Relaxed crystal structures

Y3MgOs2Ir2 (P4/mmm), relaxed in r2SCAN:
{"group": "P4/mmm", "cell": {"a": 3.422, "c": 12.992}, "sites": [["Mg", "1a", 0, 0, 0], ["Y", "2g", 0, 0, 0.2382], ["Y", "1b", 0, 0, 0.5], ["Os", "2h", 0.5, 0.5, 0.0969], ["Ir", "2h", 0.5, 0.5, 0.3695]]}

Y3MgNi2Rh3 (I4mm), relaxed in r2SCAN:
{"group": "I4mm", "cell": {"a": 3.334, "c": 29.255}, "sites": [["Ni", "4b", 0, 0.5, 0], ["Y", "2a", 0, 0, 0.0784], ["Rh", "2a", 0, 0, 0.6399], ["Y", "2a", 0, 0, 0.1995], ["Rh", "2a", 0, 0, 0.7589], ["Y", "2a", 0, 0, 0.3202], ["Rh", "2a", 0, 0, 0.8781], ["Mg", "2a", 0, 0, 0.4281]]}

Y3MgWRh4 (I4mm), relaxed in r2SCAN:
{"group": "I4mm", "cell": {"a": 3.3, "c": 30.859}, "sites": [["W", "2a", 0, 0, 0], ["Rh", "2a", 0, 0, 0.5357], ["Y", "2a", 0, 0, 0.1109], ["Rh", "2a", 0, 0, 0.668], ["Y", "2a", 0, 0, 0.2264], ["Rh", "2a", 0, 0, 0.7838], ["Y", "2a", 0, 0, 0.3414], ["Rh", "2a", 0, 0, 0.8989], ["Mg", "2a", 0, 0, 0.4423]]}

NaY13Mg4Zr2Os2Rh18 (P4/mmm), relaxed in r2SCAN:
{"group": "P4/mmm", "cell": {"a": 3.35, "c": 66.25}, "sites": [["Na", "1a", 0, 0, 0], ["Os", "2h", 0.5, 0.5, 0.0294], ["Zr", "2g", 0, 0, 0.0492], ["Rh", "2h", 0.5, 0.5, 0.075], ["Y", "2g", 0, 0, 0.1007], ["Rh", "2h", 0.5, 0.5, 0.1266], ["Y", "2g", 0, 0, 0.153], ["Rh", "2h", 0.5, 0.5, 0.1783], ["Mg", "2g", 0, 0, 0.2004], ["Rh", "2h", 0.5, 0.5, 0.2225], ["Y", "2g", 0, 0, 0.2478], ["Rh", "2h", 0.5, 0.5, 0.2743], ["Y", "2g", 0, 0, 0.3002], ["Rh", "2h", 0.5, 0.5, 0.3262], ["Y", "2g", 0, 0, 0.3527], ["Rh", "2h", 0.5, 0.5, 0.378], ["Mg", "2g", 0, 0, 0.4001], ["Rh", "2h", 0.5, 0.5, 0.4222], ["Y", "2g", 0, 0, 0.4475], ["Rh", "2h", 0.5, 0.5, 0.474], ["Y", "1b", 0, 0, 0.5]]}

NaY13Mg4Zr2Re2Rh18 (P4/mmm), relaxed in r2SCAN:
{"group": "P4/mmm", "cell": {"a": 3.358, "c": 66.255}, "sites": [["Na", "1a", 0, 0, 0], ["Re", "2h", 0.5, 0.5, 0.0297], ["Zr", "2g", 0, 0, 0.0503], ["Rh", "2h", 0.5, 0.5, 0.0755], ["Y", "2g", 0, 0, 0.1015], ["Rh", "2h", 0.5, 0.5, 0.1273], ["Y", "2g", 0, 0, 0.1537], ["Rh", "2h", 0.5, 0.5, 0.1788], ["Mg", "2g", 0, 0, 0.2009], ["Rh", "2h", 0.5, 0.5, 0.223], ["Y", "2g", 0, 0, 0.2483], ["Rh", "2h", 0.5, 0.5, 0.2747], ["Y", "2g", 0, 0, 0.3006], ["Rh", "2h", 0.5, 0.5, 0.3265], ["Y", "2g", 0, 0, 0.353], ["Rh", "2h", 0.5, 0.5, 0.3782], ["Mg", "2g", 0, 0, 0.4003], ["Rh", "2h", 0.5, 0.5, 0.4224], ["Y", "2g", 0, 0, 0.4476], ["Rh", "2h", 0.5, 0.5, 0.4741], ["Y", "1b", 0, 0, 0.5]]}
